Relaxed structures: YInO3/PbHfO3 on BaTiO3(001)

Each layer is strained to the substrate's lattice, and an alloy is one ordered cell. In a superlattice, the layers' middles were held while the interfaces relaxed.

Bulk YInO3, strained in its (001) plane, started from a⁻a⁻c⁺ tilts (YInO3), relaxed in r2SCAN:
{"group": "Pnma", "cell": {"a": 5.649, "b": 8.131, "c": 5.649}, "sites": [["In", "4a", 0, 0, 0], ["O", "4c", 0.0684, 0.25, 0.1422], ["O", "8d", 0.1923, 0.0745, 0.6918], ["Y", "4c", 0.0582, 0.75, 0.4805]]}

Bulk YInO3, strained in its (001) plane, started from a⁻a⁻c⁻ tilts (YInO3), relaxed in r2SCAN:
{"group": "Imma", "cell": {"a": 5.649, "b": 8.363, "c": 5.649}, "sites": [["In", "4a", 0, 0, 0], ["O", "4e", 0, 0.25, 0.853], ["O", "8g", 0.25, 0.0852, 0.25], ["Y", "4e", 0, 0.25, 0.4628]]}

Bulk PbHfO3, strained in its (001) plane, started from a⁻a⁻c⁺ tilts (PbHfO3), relaxed in r2SCAN:
{"group": "Pnma", "cell": {"a": 5.649, "b": 8.435, "c": 5.649}, "sites": [["Hf", "4a", 0, 0, 0], ["O", "4c", 0.0059, 0.25, 0.0493], ["O", "8d", 0.1989, 0.0224, 0.6987], ["Pb", "4c", 0.0149, 0.75, 0.504]]}

A superlattice of the two layers (11 Hf, 13 In, 72 O, 11 Pb and 13 Y atoms), relaxed in r2SCAN:
120
Lattice="5.649 0 0 0 5.649 0 0 -0.1325 49.6607" pbc="T T T"
O 3.778 0.908 0.158
O 4.751 3.771 0.191
O 0.226 0.032 2.079
Pb 2.746 0.114 2.147
O 2.541 2.631 2.137
Pb 0.048 2.824 2.175
O 4.509 1.658 4.14
O 3.952 4.48 4.105
Hf 2.808 2.803 4.225
Hf 5.646 5.622 4.227
O 1.092 3.897 4.324
O 1.707 1.07 4.395
O 3.001 2.799 6.343
Pb 5.585 2.8 6.344
Pb 2.878 5.61 6.346
O 5.466 5.578 6.339
O 1.096 1.68 8.355
Hf 2.825 2.776 8.449
O 1.729 4.504 8.355
Hf 0 5.601 8.449
O 3.92 1.048 8.544
O 4.553 3.873 8.544
Pb 0.056 2.764 10.562
O 2.645 2.764 10.562
O 0.18 5.589 10.562
Pb 2.768 5.589 10.562
O 4.553 1.656 12.58
O 3.92 4.48 12.58
Hf 2.825 2.752 12.674
Hf 0 5.577 12.674
O 1.729 1.024 12.768
O 1.096 3.849 12.768
O 3.004 2.74 14.786
Pb 5.593 2.74 14.786
Pb 2.881 5.565 14.786
O 5.469 5.565 14.786
O 1.095 1.622 16.758
O 1.721 4.453 16.828
Hf 2.814 2.734 16.894
Hf 5.646 5.549 16.899
O 3.91 0.997 17.009
O 4.531 3.835 16.984
Pb 2.777 -0.005 19.011
O 2.585 2.581 19.013
Pb 0.054 2.687 18.986
O 0.192 5.596 19.005
O 4.471 1.554 20.812
Hf 2.8 2.712 21.136
O 1.061 3.789 21.123
Hf 5.624 5.525 21.128
O 3.818 4.468 21.278
O 1.721 0.912 21.407
Y 3 0.095 23.188
O 5.23 0.11 23.166
O 3.101 2.356 23.173
Pb 5.571 2.672 23.315
O 1.942 4.601 24.696
O 0.913 1.778 25.101
In 2.76 2.709 25.324
In 0.127 5.476 25.309
O 3.91 0.953 25.692
O 4.551 3.824 25.78
Y 5.574 2.362 27.228
Y 3.003 5.225 27.229
O 0.846 0.237 27.336
O 2.046 3.141 27.334
O 3.986 1.034 28.611
O 4.564 3.843 28.641
In 2.867 2.725 29.329
In 0.02 5.533 29.33
O 1.146 1.593 29.96
O 1.729 4.411 29.993
Y 2.705 0.206 31.376
O 3.658 2.308 31.357
Y 0.148 3.031 31.357
O 4.842 5.136 31.353
O 1.083 1.606 32.793
O 1.741 4.43 32.793
In 2.825 2.692 33.399
In 0 5.516 33.399
O 3.908 0.954 34.005
O 4.566 3.778 34.005
O 0.804 0.254 35.432
Y 5.539 2.363 35.432
O 2.021 3.079 35.432
Y 2.935 5.188 35.432
O 3.908 0.954 36.859
O 4.566 3.778 36.859
In 2.825 2.692 37.464
In 0 5.516 37.464
O 1.083 1.606 38.07
O 1.741 4.43 38.07
Y 2.714 0.196 39.497
O 3.628 2.305 39.497
Y 0.11 3.021 39.497
O 4.845 5.13 39.497
O 1.085 1.608 40.923
O 1.74 4.428 40.92
In 2.821 2.694 41.529
In 0.009 5.518 41.529
O 3.92 0.964 42.13
O 4.557 3.791 42.14
O 0.832 0.263 43.559
Y 5.522 2.363 43.56
O 2.012 3.088 43.566
Y 2.967 5.19 43.559
O 3.949 0.971 44.963
O 4.562 3.795 44.982
In 2.811 2.687 45.581
In 0.037 5.509 45.579
O 1.11 1.572 46.255
O 1.735 4.405 46.264
O 3.596 2.339 47.574
O 4.922 5.183 47.636
Y 2.723 0.208 47.685
Y 0.097 3 47.668
O 1.105 1.475 49.106
O 1.636 4.375 49.122
Hf 5.558 -0.132 49.634
In 2.878 2.727 49.633
